Relaxed point defects in CdSnN2 (Pna21)

Each is one defect in a periodic cell, named by the atoms that it adds and removes. Nearby atoms may have rearranged, and its site needn't be the most stable one. Unless it was free, the lattice is the bulk crystal's, which may come from another functional.

One N vacancy (Cd16N31Sn16, charge +3), relaxed in r2SCAN+rVV10:
63
Lattice="-6.046 -7.1562 5.7186 6.046 -7.1562 5.7186 -6.046 7.1562 5.7186" pbc="T T T"
N 0.616 -2.572 2.238
Sn -0.442 -0.93 2.867
N -3.404 -2.785 4.925
N -0.389 -0.776 4.917
N -3.607 -6.15 5.115
N 2.444 -6.143 5.134
N -0.584 -4.595 5.115
N -3.608 1.023 5.124
Cd -5.567 -2.73 5.402
Sn -5.566 -6.269 5.73
Sn 0.497 -6.226 5.75
Sn -2.549 -4.483 5.686
Sn 3.482 -4.462 5.721
Cd 0.5 -2.68 5.71
Cd -2.513 -0.866 5.678
Sn -5.569 0.902 5.699
Sn -2.568 2.692 5.741
Cd -5.553 4.463 5.702
N -5.62 -6.397 7.781
N 0.396 -6.37 7.79
N -2.663 -4.391 7.756
N 3.405 -4.329 7.775
N -5.614 0.757 7.769
N -2.626 2.79 7.788
N 0.603 -9.72 8.005
N -2.43 -8.168 7.998
N 3.635 -8.148 7.993
N 0.563 -2.57 7.978
N -2.416 -0.977 7.957
Sn -3.48 -9.841 8.588
Sn 2.583 -9.814 8.568
Sn -0.473 -8.048 8.573
Cd -3.52 -6.297 8.599
Cd 2.511 -6.278 8.579
Cd -0.457 -4.486 8.583
Sn -0.423 -0.867 8.587
Cd -3.502 0.904 8.602
Cd -6.507 2.742 8.577
Cd -6.733 -4.737 8.652
Sn -3.165 -2.696 8.679
Sn -6.743 -0.613 8.688
N -3.423 -9.951 10.639
N -0.4 -7.936 10.648
N -9.461 -2.786 10.647
N -0.395 -0.78 10.635
N -3.41 -2.789 10.673
N -6.45 -0.769 10.67
N -3.617 -6.135 10.849
N -6.636 -4.571 10.842
N -0.601 -4.593 10.84
N -0.592 -11.761 10.873
Cd -2.545 -8.042 11.386
Sn -5.577 -6.257 11.434
Cd -5.563 -2.696 11.449
Sn -2.548 -4.51 11.483
Cd -8.621 -0.894 11.483
Cd -2.501 -0.847 11.467
N -5.67 -6.347 13.483
N -2.595 -4.356 13.527
N -2.508 -8.159 13.662
Sn -3.53 -9.842 14.326
Cd -3.6 -6.201 14.297
Cd -6.565 -4.462 14.28

One Cd vacancy (Cd15N32Sn16, charge -1, atomic moments summing to 0.7 μB), loosely relaxed in r2SCAN+rVV10:
63
Lattice="-6.046 -7.1562 5.7186 6.046 -7.1562 5.7186 -6.046 7.1562 5.7186" pbc="T T T"
N 0.585 -2.571 2.277
Sn -0.482 -0.903 2.877
N -3.294 -2.763 4.882
N -0.402 -0.771 4.932
N -3.614 -6.142 5.129
N 2.417 -6.143 5.13
N -0.605 -4.599 5.146
N -3.601 1.026 5.122
Sn -5.57 -6.252 5.737
Sn 0.452 -6.26 5.732
Sn 3.483 -4.47 5.727
Sn -2.59 -4.447 5.727
Cd 0.468 -2.695 5.712
Cd -2.562 -0.89 5.729
Sn -5.557 0.895 5.738
Sn -2.536 2.684 5.729
Cd -5.533 4.462 5.727
N -5.646 -6.39 7.789
N 0.398 -6.381 7.788
N -2.622 -4.36 7.787
N 3.407 -4.362 7.782
N -5.651 0.792 7.79
N -2.618 2.804 7.784
N 0.607 -9.714 7.924
N -2.424 -8.177 7.981
N 3.613 -8.163 7.959
N 0.595 -2.564 7.986
N -2.426 -1.001 7.997
N -5.463 -2.585 8.071
Cd -6.527 -4.446 8.517
Sn -3.491 -9.834 8.588
Sn 2.554 -9.833 8.595
Sn -0.452 -8.075 8.593
Cd -3.511 -6.272 8.574
Cd 2.528 -6.275 8.57
Cd -0.498 -4.469 8.571
Sn -3.514 -2.674 8.558
Sn -6.494 -0.924 8.556
Sn -0.462 -0.893 8.586
Cd -3.52 0.897 8.58
Cd -6.565 2.686 8.597
N -3.445 -9.957 10.645
N -0.467 -7.841 10.615
N -9.456 -2.796 10.644
N -3.376 -2.799 10.627
N -6.456 -0.764 10.629
N -0.373 -0.796 10.646
N -0.668 -11.877 10.76
N -3.604 -6.154 10.847
N -6.629 -4.591 10.828
N -0.572 -4.582 10.847
Cd -2.503 -8.077 11.447
Sn -5.574 -6.252 11.443
Sn -2.545 -4.479 11.44
Cd -5.527 -2.678 11.361
Cd -8.561 -0.878 11.429
Cd -2.519 -0.882 11.413
N -5.649 -6.365 13.502
N -2.634 -4.361 13.49
N -2.435 -8.161 13.713
Sn -3.484 -9.831 14.305
Cd -3.517 -6.264 14.294
Cd -6.511 -4.421 14.299

One Sn vacancy (Cd16N32Sn15, charge -4), relaxed in r2SCAN+rVV10:
63
Lattice="-6.046 -7.1562 5.7186 6.046 -7.1562 5.7186 -6.046 7.1562 5.7186" pbc="T T T"
N 0.586 -2.562 2.232
Sn -0.482 -0.922 2.919
N -3.421 -2.806 4.904
N -0.527 -0.942 4.999
N -3.529 -6.178 5.064
N 2.399 -6.12 5.141
N -0.568 -4.576 5.131
N -3.626 1.028 5.106
Sn 0.446 -6.254 5.73
Sn -2.593 -4.541 5.67
Sn 3.53 -4.453 5.667
Cd -5.564 -2.797 5.69
Cd -2.599 -0.903 5.746
Sn -5.584 0.911 5.724
Sn -2.551 2.683 5.738
Cd -5.56 4.581 5.667
Cd 0.482 -2.719 5.769
N 3.382 -4.355 7.744
N -2.589 -4.319 7.745
N 0.375 -6.387 7.793
N -5.662 0.793 7.781
N -2.659 2.786 7.788
N 0.601 -9.751 7.973
N -2.395 -8.215 7.964
N 3.609 -8.156 7.957
N 0.608 -2.567 7.992
N -5.435 -2.525 7.965
N -2.461 -0.994 7.975
Cd -6.56 -4.426 8.444
Cd -3.437 -6.271 8.482
Cd 2.531 -6.26 8.547
Sn -3.502 -9.839 8.59
Sn 2.561 -9.831 8.577
Sn -0.447 -8.097 8.595
Cd -0.489 -4.438 8.586
Sn -3.475 -2.671 8.591
Sn -6.521 -0.891 8.593
Sn -0.452 -0.85 8.586
Cd -3.525 0.882 8.602
Cd -6.554 2.703 8.591
N -5.583 -6.316 8.731
N -3.49 -9.921 10.637
N -0.354 -7.94 10.644
N -9.454 -2.809 10.638
N -3.431 -2.806 10.646
N -6.41 -0.799 10.643
N -0.431 -0.821 10.579
N -0.637 -11.672 10.777
N -3.514 -6.165 10.849
N -6.671 -4.532 10.829
N -0.571 -4.575 10.855
Sn -5.589 -6.298 11.09
Cd -2.505 -8.065 11.431
Sn -2.545 -4.476 11.447
Cd -5.548 -2.713 11.434
Cd -8.64 -0.844 11.401
Cd -2.42 -0.821 11.384
N -5.673 -6.411 13.259
N -2.619 -4.349 13.498
N -2.427 -8.171 13.694
Sn -3.488 -9.831 14.305
Cd -3.668 -6.256 14.325
Cd -6.501 -4.608 14.328

One Sn vacancy (Cd16N32Sn15, charge -3, atomic moments summing to 0.7 μB), loosely relaxed in r2SCAN+rVV10:
63
Lattice="-6.046 -7.1562 5.7186 6.046 -7.1562 5.7186 -6.046 7.1562 5.7186" pbc="T T T"
N 0.585 -2.558 2.241
Sn -0.489 -0.933 2.953
N -3.43 -2.817 4.917
N -3.56 -6.23 5.041
N -0.518 -0.931 5.036
N 2.385 -6.107 5.133
N -0.596 -4.58 5.142
N -3.614 1.026 5.12
Sn 0.431 -6.251 5.728
Sn -2.631 -4.582 5.657
Sn 3.52 -4.449 5.67
Cd -5.587 -2.832 5.679
Cd -2.609 -0.91 5.748
Sn -5.578 0.915 5.722
Sn -2.537 2.687 5.74
Cd -5.508 4.537 5.7
Cd 0.477 -2.738 5.775
N 3.373 -4.352 7.745
N -2.603 -4.329 7.732
N 0.381 -6.384 7.792
N -5.666 0.796 7.777
N -2.655 2.794 7.791
N 0.61 -9.74 7.972
N -2.389 -8.212 7.97
N 3.612 -8.153 7.973
N 0.596 -2.558 8.025
N -5.43 -2.526 7.958
N -2.451 -0.987 8.004
Cd -6.562 -4.431 8.43
Cd -3.443 -6.28 8.474
Sn -0.439 -0.813 8.457
Sn -3.499 -9.831 8.594
Sn 2.563 -9.832 8.59
Sn -0.442 -8.089 8.598
Cd 2.53 -6.253 8.562
Cd -0.505 -4.454 8.569
Sn -3.477 -2.682 8.579
Sn -6.518 -0.89 8.59
Cd -3.54 0.9 8.596
Cd -6.551 2.7 8.605
N -5.589 -6.323 8.734
N -0.521 -0.914 10.527
N -3.493 -9.917 10.643
N -0.352 -7.942 10.65
N -9.45 -2.807 10.64
N -3.371 -2.773 10.641
N -6.394 -0.807 10.638
N -0.631 -11.766 10.802
N -3.505 -6.145 10.848
N -6.658 -4.507 10.825
N -0.555 -4.548 10.848
Sn -5.578 -6.268 11.071
Cd -2.505 -8.056 11.423
Cd -5.517 -2.703 11.433
Cd -8.604 -0.855 11.41
Cd -2.523 -0.793 11.431
Sn -2.529 -4.467 11.453
N -5.648 -6.358 13.256
N -2.605 -4.335 13.499
N -2.422 -8.173 13.685
Sn -3.478 -9.825 14.308
Cd -3.622 -6.246 14.295
Cd -6.506 -4.565 14.335

One interstitial N atom (Cd16N33Sn16, charge +1), loosely relaxed in r2SCAN+rVV10:
65
Lattice="-6.046 -7.1562 5.7186 6.046 -7.1562 5.7186 -6.046 7.1562 5.7186" pbc="T T T"
N 0.602 -2.653 2.214
Sn -0.612 -1.201 2.943
N -3.421 -2.803 4.915
N -0.449 -0.858 4.937
N 2.434 -6.157 5.129
N -3.602 -6.147 5.093
N -0.577 -4.599 5.117
N -3.622 1.005 5.101
Sn -5.576 -6.235 5.585
Sn 0.472 -6.263 5.734
Sn -2.541 -4.477 5.699
Sn 3.482 -4.486 5.708
Cd -5.549 -2.678 5.693
Cd 0.512 -2.722 5.741
Cd -2.58 -0.888 5.744
Sn -5.585 0.908 5.698
Sn -2.592 2.667 5.746
Cd -5.558 4.477 5.66
N -2.571 -4.33 7.749
N -5.639 0.803 7.749
N -5.786 -6.635 7.753
N 0.386 -6.393 7.786
N 3.388 -4.36 7.766
N -2.651 2.782 7.793
N 3.538 -8.217 7.941
N -5.424 -2.469 7.936
N 0.549 -9.766 7.975
N -2.431 -8.189 7.953
N 0.59 -2.56 7.981
N -2.453 -1.018 7.992
Sn -0.475 -0.878 8.507
Sn 2.492 -9.878 8.586
Sn -3.493 -9.847 8.586
Sn -0.458 -8.087 8.577
Cd 2.529 -6.284 8.563
Cd -0.441 -4.45 8.563
Sn -3.488 -2.696 8.585
Sn -6.505 -0.837 8.584
Cd -3.531 0.874 8.578
Cd -6.548 2.634 8.58
Cd -3.105 -6.228 8.7
N -5.381 -5.861 8.661
Cd -6.71 -4.073 8.684
N -3.424 -9.956 10.638
N -0.401 -7.933 10.624
N -9.47 -2.805 10.641
N -3.429 -2.823 10.637
N -6.435 -0.778 10.637
N -0.398 -0.77 10.578
N -0.598 -11.721 10.813
N -0.593 -4.581 10.821
N -3.539 -6.177 10.897
N -6.676 -4.551 10.867
Sn -5.574 -6.262 11.241
Cd -5.538 -2.673 11.44
Cd -8.57 -0.897 11.401
Cd -2.521 -0.903 11.383
Cd -2.5 -8.09 11.469
Sn -2.537 -4.467 11.473
N -5.662 -6.392 13.352
N -2.624 -4.367 13.521
N -2.421 -8.178 13.724
Cd -3.566 -6.288 14.204
Cd -6.558 -4.528 14.208
Sn -3.512 -9.822 14.311

One interstitial N atom (Cd16N33Sn16, charge +3), loosely relaxed in r2SCAN+rVV10:
65
Lattice="-6.046 -7.1562 5.7186 6.046 -7.1562 5.7186 -6.046 7.1562 5.7186" pbc="T T T"
N 0.578 -2.535 2.293
Sn -0.49 -0.876 2.88
N -3.336 -2.792 4.929
N -0.425 -0.802 4.931
N -3.649 1.03 5.098
N -3.579 -6.115 5.157
Sn -5.573 -6.234 5.728
Sn 3.527 -4.47 5.697
Cd -5.517 -2.683 5.665
Cd -2.538 -0.859 5.72
Sn -5.592 0.906 5.721
Sn -2.571 2.707 5.673
Cd -5.485 4.537 5.729
Cd 0.573 -2.58 5.77
Sn -2.674 -4.443 5.895
N -0.497 -5.041 6.042
N -0.365 -5.518 7.267
N 0.441 -6.567 7.415
N 3.342 -4.368 7.74
N -2.622 2.858 7.718
N -5.681 -6.373 7.773
N -5.661 0.755 7.808
N -2.799 -4.288 7.908
N -5.533 -2.574 7.899
N 0.606 -9.714 7.971
N 3.589 -8.16 7.987
N -2.437 -8.128 7.973
N 0.526 -2.526 7.983
N -2.452 -1.029 7.969
Cd -6.543 2.737 8.207
Sn -6.641 -0.954 8.433
Cd -3.436 0.918 8.384
Cd -6.58 -4.465 8.525
Sn -3.497 -9.818 8.561
Sn 2.562 -9.836 8.599
Sn -0.506 -8.146 8.617
Cd -3.575 -6.265 8.597
Cd 2.619 -6.257 8.592
Sn -3.628 -2.582 8.633
Sn -0.498 -0.83 8.577
Cd -0.773 -4.054 8.916
N -6.509 -0.928 10.489
N -3.455 -9.996 10.609
N -0.415 -7.92 10.636
N -9.462 -2.768 10.603
N -0.332 -0.761 10.62
N -3.471 -2.763 10.684
N -3.36 0.948 10.665
N -0.559 -11.715 10.823
N -3.66 -6.157 10.844
N -6.675 -4.624 10.776
N -0.641 -4.544 11.046
Sn -5.267 0.535 11
Cd -2.578 -8.045 11.379
Sn -5.621 -6.259 11.437
Cd -5.609 -2.785 11.435
Cd -8.579 -0.872 11.421
Sn -2.67 -4.485 11.475
Cd -2.389 -0.972 11.456
N -5.677 -6.332 13.487
N -2.672 -4.376 13.536
N -2.554 -8.16 13.626
Sn -3.553 -9.838 14.277
Cd -3.57 -6.27 14.321
Cd -6.566 -4.457 14.281

One interstitial N atom (Cd16N33Sn16, charge -1), loosely relaxed in r2SCAN+rVV10:
65
Lattice="-6.046 -7.1562 5.7186 6.046 -7.1562 5.7186 -6.046 7.1562 5.7186" pbc="T T T"
N 0.596 -2.564 2.222
Sn -0.451 -0.916 2.849
N -0.654 -4.507 4.932
N -3.457 -2.785 4.887
N -0.399 -0.766 4.9
N 2.424 -6.139 5.024
N -3.624 -6.143 5.118
N -3.555 1.001 5.181
Sn -5.612 0.857 5.42
Sn 0.433 -6.14 5.599
Sn -5.579 -6.267 5.737
Sn -2.561 -4.461 5.688
Sn 3.46 -4.492 5.705
Cd 0.455 -2.701 5.693
Cd -2.525 -0.913 5.713
Sn -2.564 2.693 5.743
Cd -5.551 4.472 5.687
Cd -5.528 -2.788 5.794
N -0.017 -5.88 7.545
N -5.693 0.788 7.565
N -2.758 -4.297 7.73
N -5.633 -6.379 7.791
N 3.411 -4.355 7.762
N -2.631 2.808 7.794
N 0.571 -9.827 7.937
N 3.651 -8.203 7.925
N 0.606 -2.449 7.939
N -2.427 -8.196 7.978
N -5.513 -2.557 8.022
N -2.447 -0.996 7.981
Cd -3.613 0.897 8.45
Cd -6.557 2.671 8.403
Cd -3.457 -6.263 8.531
Sn -6.546 -0.837 8.476
Sn -3.517 -9.844 8.584
Sn 2.536 -9.825 8.551
N 0.541 -6.633 8.607
Cd 2.707 -6.288 8.631
Cd -6.553 -4.473 8.57
Cd -0.667 -4.144 8.595
Sn -3.555 -2.628 8.588
Sn -0.486 -0.835 8.575
Sn -0.539 -8.312 8.778
N -6.434 -0.709 10.539
N -3.46 -9.968 10.637
N -9.462 -2.781 10.644
N -3.458 -2.777 10.637
N -0.406 -0.771 10.63
N -0.524 -8.123 10.833
N -3.642 -6.13 10.797
N -6.652 -4.553 10.83
N -0.64 -4.547 10.808
N -0.613 -11.778 10.85
Sn -5.602 -6.226 11.408
Sn -2.596 -4.465 11.421
Cd -5.598 -2.619 11.388
Cd -8.515 -0.861 11.424
Cd -2.554 -0.862 11.389
Cd -2.654 -8.042 11.48
N -5.66 -6.347 13.46
N -2.672 -4.358 13.467
N -2.492 -8.154 13.725
Sn -3.507 -9.84 14.307
Cd -3.548 -6.249 14.289
Cd -6.572 -4.515 14.306

One interstitial N atom (Cd16N33Sn16, charge -3), loosely relaxed in r2SCAN+rVV10:
65
Lattice="-6.046 -7.1562 5.7186 6.046 -7.1562 5.7186 -6.046 7.1562 5.7186" pbc="T T T"
N 0.586 -2.622 2.222
Sn -0.488 -0.931 2.741
N -3.525 -2.8 4.751
N -0.358 -0.768 4.763
N -3.527 -5.981 5.143
N -0.6 -4.586 5.101
N -3.611 1.043 5.06
N 2.384 -6.049 5.272
Cd -2.57 -0.848 5.541
Sn -5.504 -6.257 5.653
Cd -5.536 -2.715 5.69
Sn -5.572 0.891 5.691
Sn -2.509 2.671 5.726
Cd -5.499 4.439 5.66
Sn 0.43 -6.221 5.76
Sn 3.502 -4.44 5.775
Cd 0.416 -2.654 5.781
Sn -2.488 -4.215 5.877
N -1.799 -2.262 6.953
N -5.683 -6.396 7.703
N -5.68 0.807 7.739
N 0.372 -6.403 7.816
N 3.539 -4.345 7.838
N -2.621 2.811 7.772
N 0.527 -9.768 7.916
N 3.588 -8.209 7.851
N -2.747 -4.577 7.923
N -2.437 -8.223 7.958
N -5.359 -2.543 7.95
N -8.414 -1.003 8.026
N 0.721 -2.634 8.059
Sn 2.516 -9.887 8.454
Cd 2.547 -6.275 8.47
Cd -0.552 -4.451 8.537
Sn -3.324 -2.615 8.511
Sn -0.623 -1.041 8.465
Sn -3.511 -9.849 8.594
Sn -0.485 -8.097 8.575
Cd -3.603 -6.409 8.608
Cd -6.404 -4.453 8.556
Sn -6.434 -0.903 8.583
Cd -6.616 2.681 8.583
Cd -3.629 1.054 8.662
N -2.591 -0.74 9.023
N -0.4 -7.95 10.63
N -3.45 -2.93 10.625
N -6.42 -0.766 10.638
N -0.177 -0.817 10.574
N -3.438 -9.943 10.651
N -9.359 -2.773 10.7
N -0.604 -11.759 10.816
N -6.607 -4.621 10.828
N -0.578 -4.608 10.824
N -3.602 -6.259 10.874
Cd -2.461 -0.895 11.259
Sn -5.578 -6.314 11.412
Sn -2.564 -4.556 11.39
Cd -5.52 -2.693 11.366
Cd -8.577 -0.77 11.412
Cd -2.506 -8.095 11.487
N -2.655 -4.433 13.444
N -5.699 -6.486 13.457
Cd -3.569 -6.295 14.335
Cd -6.541 -4.555 14.271
Sn -3.404 -9.836 14.367

One interstitial N atom (Cd16N33Sn16, charge +2, atomic moments summing to 0.7 μB), loosely relaxed in r2SCAN+rVV10:
65
Lattice="-6.046 -7.1562 5.7186 6.046 -7.1562 5.7186 -6.046 7.1562 5.7186" pbc="T T T"
N 0.608 -2.6 2.228
Sn -0.617 -1.197 2.992
N -3.415 -2.806 4.925
N -0.413 -0.792 4.958
N -3.571 -6.162 5.094
N 2.433 -6.16 5.131
N -0.58 -4.594 5.116
N -3.63 1 5.102
Sn -5.565 -6.227 5.349
Sn 0.468 -6.264 5.73
Sn -2.538 -4.477 5.713
Sn 3.47 -4.489 5.718
Cd -5.542 -2.671 5.711
Cd 0.516 -2.722 5.728
Cd -2.586 -0.881 5.735
Sn -5.591 0.901 5.7
Sn -2.599 2.656 5.745
Cd -5.549 4.46 5.675
N -5.778 -6.609 7.579
N 0.38 -6.393 7.78
N -2.601 -4.355 7.767
N 3.373 -4.361 7.773
N -5.642 0.791 7.751
N -2.674 2.779 7.789
N 0.574 -9.762 7.97
N -2.41 -8.2 7.961
N 3.557 -8.199 7.97
N 0.575 -2.572 7.964
N -5.446 -2.512 7.96
N -2.476 -1.029 7.975
N -5.332 -5.813 8.352
Sn -0.514 -0.928 8.519
Sn 2.509 -9.881 8.596
Sn -3.485 -9.841 8.597
Sn -0.437 -8.091 8.581
Cd 2.505 -6.275 8.569
Cd -0.445 -4.461 8.564
Sn -3.501 -2.703 8.594
Sn -6.508 -0.849 8.585
Cd -3.537 0.87 8.585
Cd -6.531 2.635 8.577
Cd -3.041 -6.257 8.744
Cd -6.775 -4.055 8.743
N -3.422 -9.956 10.644
N -0.406 -7.94 10.628
N -9.466 -2.812 10.636
N -3.424 -2.808 10.642
N -6.435 -0.783 10.637
N -0.421 -0.806 10.579
N -0.609 -11.704 10.819
N -0.597 -4.586 10.822
N -3.58 -6.157 10.904
N -6.665 -4.589 10.889
Sn -5.565 -6.249 11.424
Cd -5.533 -2.674 11.437
Cd -8.556 -0.921 11.415
Cd -2.537 -0.895 11.409
Cd -2.505 -8.085 11.463
Sn -2.539 -4.454 11.471
N -5.659 -6.389 13.491
N -2.606 -4.36 13.519
N -2.421 -8.193 13.713
Cd -3.493 -6.291 14.208
Cd -6.597 -4.467 14.211
Sn -3.533 -9.819 14.308

One interstitial Sn atom (Cd16N32Sn17, charge +4), loosely relaxed in r2SCAN+rVV10:
65
Lattice="-6.046 -7.1562 5.7186 6.046 -7.1562 5.7186 -6.046 7.1562 5.7186" pbc="T T T"
N 0.683 -2.683 2.178
N -2.345 -1.024 2.421
Sn -0.263 -0.954 2.695
N -0.009 -0.815 4.757
Cd -2.098 -0.781 4.925
N -3.614 -6.091 5.108
N -3.504 -2.624 5.086
N -0.643 -4.587 5.152
N 2.353 -6.183 5.267
N -3.687 0.85 5.268
Cd -5.85 -2.913 5.55
Sn -5.577 -6.301 5.648
Sn -5.772 1.088 5.611
Cd -5.503 4.524 5.645
Cd 0.564 -2.75 5.714
Sn -2.549 2.614 5.735
Sn 0.376 -6.273 5.794
Sn 3.432 -4.515 5.776
Sn -2.605 -4.426 5.784
Sn -4.146 -0.95 6.678
N -5.483 0.557 7.642
N -5.575 -6.362 7.698
N -2.637 -4.389 7.836
N 3.441 -4.36 7.824
N -2.594 2.75 7.771
N 0.377 -6.385 7.852
N -5.305 -2.412 7.86
N -2.408 -8.193 7.994
N 0.575 -2.568 7.963
N 0.593 -9.754 8.059
N -2.587 -1.056 8.079
Cd 2.505 -6.262 8.506
Cd -6.539 -4.534 8.538
Cd -0.502 -4.437 8.52
Sn -0.518 -0.914 8.515
Sn -3.422 -9.876 8.583
Sn 2.543 -9.839 8.634
Sn -0.466 -8.079 8.623
Cd -3.474 -6.314 8.6
Cd -6.497 2.702 8.635
Sn -6.593 -0.914 8.658
Sn -3.467 -2.838 8.831
Cd -3.479 1.046 8.815
N -3.365 -9.981 10.635
N -9.442 -2.867 10.641
N -0.461 -0.799 10.579
N -0.309 -7.939 10.702
N -6.495 -0.803 10.686
N -0.715 -11.902 10.759
N -6.641 -4.647 10.788
N -0.695 -4.421 10.803
N -3.517 -2.781 10.842
N -3.516 -6.121 10.871
Cd -2.536 -8.069 11.441
Sn -5.48 -6.247 11.416
Cd -5.677 -2.716 11.518
Cd -8.636 -0.888 11.452
Cd -2.526 -0.878 11.515
Sn -2.598 -4.445 11.585
N -5.657 -6.419 13.45
N -2.584 -4.373 13.64
N -2.453 -8.186 13.699
Cd -6.531 -4.533 14.233
Sn -3.513 -9.844 14.316
Cd -3.549 -6.302 14.306

One interstitial Sn atom (Cd16N32Sn17, charge +2), loosely relaxed in r2SCAN+rVV10:
65
Lattice="-6.046 -7.1562 5.7186 6.046 -7.1562 5.7186 -6.046 7.1562 5.7186" pbc="T T T"
N 0.639 -2.661 2.198
N -2.395 -1 2.411
Sn -0.32 -0.958 2.738
N -0.224 -0.794 4.815
Cd -2.309 -0.319 4.769
N -3.745 1.334 4.848
N -3.615 -6.128 5.143
N -3.474 -2.802 5.056
N 2.392 -6.175 5.205
N -0.628 -4.583 5.171
Sn -5.569 -6.297 5.704
Sn 0.401 -6.277 5.709
Sn 3.448 -4.483 5.703
Cd 0.485 -2.706 5.726
Sn -5.588 0.949 5.7
Sn -2.558 2.78 5.679
Cd -5.521 4.426 5.657
Sn -2.573 -4.495 5.812
Sn -3.841 -1.284 6.679
N 0.319 -6.401 7.748
N 3.504 -4.282 7.74
N -2.622 2.74 7.736
N -5.603 -6.364 7.753
N -5.625 0.776 7.782
N -2.615 -4.444 7.878
N -5.255 -2.488 7.922
N -2.426 -8.221 7.968
N 0.6 -2.607 7.984
N 0.584 -9.755 8.105
Cd 2.432 -6.135 8.306
N -2.51 -1.205 8.324
Cd -6.51 -4.478 8.538
Sn -3.46 -9.887 8.559
Sn -0.487 -8.061 8.601
Cd -3.49 -6.36 8.621
Cd -0.475 -4.49 8.61
Sn -0.48 -0.968 8.605
Sn -6.518 -0.902 8.592
Cd -6.516 2.671 8.638
Sn 2.556 -9.857 8.659
Cd -3.512 0.938 8.693
Sn -3.458 -2.959 8.974
N -3.435 -9.969 10.611
N -9.441 -2.691 10.625
N -6.437 -0.83 10.632
N -0.425 -7.917 10.654
N -0.406 -0.82 10.664
N -0.678 -11.889 10.759
N -6.633 -4.609 10.807
N -3.587 -6.14 10.882
N -0.643 -4.579 10.876
N -3.465 -2.86 10.975
Cd 0.212 -9.994 11.172
Cd -2.556 -8.067 11.424
Sn -5.539 -6.258 11.449
Cd -8.568 -0.839 11.443
Cd -2.514 -0.888 11.487
Sn -2.532 -4.556 11.645
Cd -5.637 -2.706 11.56
N -5.671 -6.457 13.49
N -2.409 -8.168 13.673
N -2.616 -4.405 13.68
Cd -6.553 -4.549 14.222
Sn -3.476 -9.814 14.296
Cd -3.547 -6.331 14.342

One interstitial Sn atom (Cd16N32Sn17, charge +3, atomic moments summing to 0.8 μB), loosely relaxed in r2SCAN+rVV10:
65
Lattice="-6.046 -7.1562 5.7186 6.046 -7.1562 5.7186 -6.046 7.1562 5.7186" pbc="T T T"
N 0.663 -2.673 2.196
N -2.368 -1.037 2.394
Sn -0.298 -0.953 2.717
N -0.138 -0.813 4.785
Cd -2.263 -0.764 4.864
N -3.468 -2.751 4.979
N -3.613 -6.115 5.117
N -0.615 -4.6 5.137
N -3.682 1.003 5.143
N 2.396 -6.164 5.289
Cd -5.741 -2.837 5.517
Sn -5.724 1.023 5.59
Sn -5.57 -6.278 5.683
Cd 0.524 -2.73 5.709
Sn -2.557 2.672 5.707
Cd -5.517 4.487 5.664
Sn 0.408 -6.269 5.778
Sn -2.578 -4.458 5.756
Sn 3.465 -4.475 5.777
Sn -4.046 -0.949 6.823
N -5.594 -6.358 7.731
N -5.492 0.595 7.669
N 0.373 -6.389 7.826
N -2.625 -4.4 7.819
N 3.458 -4.327 7.819
N -2.595 2.773 7.756
N -5.305 -2.442 7.925
N 0.589 -9.758 8.04
N -2.418 -8.195 7.968
N 0.573 -2.568 7.967
N -2.567 -1.068 8.295
Cd 2.503 -6.229 8.459
Cd -6.523 -4.495 8.541
Cd -0.494 -4.451 8.531
Sn -3.437 -9.862 8.577
Sn 2.555 -9.895 8.576
Sn -0.475 -8.08 8.592
Cd -3.48 -6.323 8.589
Sn -0.5 -0.918 8.567
Cd -6.474 2.655 8.609
Sn -6.589 -0.914 8.654
Cd -3.463 1.094 8.84
Sn -3.466 -2.896 8.88
N -3.403 -9.981 10.628
N -9.45 -2.803 10.637
N -0.418 -0.793 10.625
N -0.412 -7.932 10.653
N -6.473 -0.796 10.679
N -0.67 -11.846 10.787
N -6.646 -4.628 10.793
N -0.677 -4.477 10.809
N -3.577 -6.145 10.852
N -3.493 -2.829 10.889
Cd -2.561 -8.071 11.43
Sn -5.538 -6.26 11.419
Cd -8.621 -0.873 11.443
Cd -5.666 -2.716 11.508
Cd -2.512 -0.892 11.486
Sn -2.579 -4.52 11.574
N -5.676 -6.42 13.462
N -2.561 -4.431 13.614
N -2.449 -8.176 13.688
Cd -6.535 -4.524 14.247
Sn -3.514 -9.827 14.314
Cd -3.566 -6.313 14.316

N in place of one Cd atom (Cd15N33Sn16, charge +1), loosely relaxed in r2SCAN+rVV10:
64
Lattice="-6.046 -7.1562 5.7186 6.046 -7.1562 5.7186 -6.046 7.1562 5.7186" pbc="T T T"
N 0.572 -2.595 2.284
N -2.488 -1.057 2.381
Sn -0.487 -0.949 2.894
N -0.413 -0.787 4.95
N -3.626 -6.149 5.131
N 2.427 -6.138 5.115
N -0.666 -4.578 5.098
N -3.629 1.05 5.066
N -3.749 -2.8 5.353
Sn 0.45 -6.274 5.623
Sn -5.606 -6.243 5.735
Sn 3.533 -4.467 5.684
Cd 0.497 -2.714 5.722
Sn -5.604 0.959 5.666
Sn -2.564 2.703 5.711
Cd -5.527 4.509 5.738
Cd -2.488 -0.73 5.765
Sn -2.56 -4.58 5.875
N -4.909 -2.47 5.991
N -5.022 -2.45 7.31
N 0.362 -6.404 7.671
N -5.622 0.802 7.73
N -5.644 -6.429 7.8
N 3.411 -4.353 7.751
N -2.629 2.779 7.758
N -2.467 -8.196 7.902
N -2.547 -4.483 7.907
N 0.511 -9.706 7.969
N 0.589 -2.573 7.984
N -2.375 -1.004 7.987
Sn -6.506 -0.9 8.377
Cd 2.46 -6.266 8.511
Cd -6.586 2.687 8.549
Sn -3.498 -9.855 8.561
Sn -0.53 -8.025 8.588
Cd -6.673 -4.661 8.583
Cd -0.404 -4.512 8.629
Sn -3.298 -2.724 8.585
Sn -0.423 -0.888 8.622
Cd -3.507 0.886 8.578
Sn 2.4 -9.819 8.684
Cd -3.532 -6.358 8.655
N -6.397 -0.829 10.446
N -3.453 -9.978 10.614
N -0.549 -7.718 10.561
N -9.464 -2.784 10.617
N -3.456 -2.778 10.625
N -0.416 -0.789 10.676
N -0.582 -11.768 10.849
N -6.638 -4.577 10.807
N -3.631 -6.123 10.903
N -0.617 -4.484 10.902
Cd -2.539 -8.083 11.381
Cd -5.574 -2.678 11.43
Cd -8.526 -0.901 11.364
Sn -5.586 -6.246 11.473
Sn -2.584 -4.447 11.492
Cd -2.547 -0.877 11.474
N -5.652 -6.355 13.522
N -2.703 -4.304 13.584
N -2.441 -8.186 13.65
Sn -3.494 -9.842 14.287
Cd -3.522 -6.273 14.295
Cd -6.567 -4.453 14.362
